Relaxed crystal structures

SrMg2Au (Cmcm), relaxed in r2SCAN:
{"group": "Cmcm", "cell": {"a": 4.43, "b": 11.314, "c": 8.362}, "sites": [["Sr", "4c", 0, 0.0523, 0.25], ["Mg", "8f", 0, 0.3355, 0.0589], ["Au", "4c", 0, 0.7701, 0.25]]}

BaMg2Cu (Cmcm), relaxed in r2SCAN:
{"group": "Cmcm", "cell": {"a": 4.473, "b": 11.79, "c": 8.347}, "sites": [["Ba", "4c", 0, 0.0458, 0.25], ["Mg", "8f", 0, 0.3254, 0.0619], ["Cu", "4c", 0, 0.7714, 0.25]]}

Mg2PtGa (P63/mmc), relaxed in r2SCAN:
{"group": "P6_3/mmc", "cell": {"a": 4.357, "c": 8.615}, "sites": [["Mg", "4f", "1/3", "2/3", 0.583], ["Pt", "2c", "1/3", "2/3", 0.25], ["Ga", "2b", 0, 0, 0.25]]}
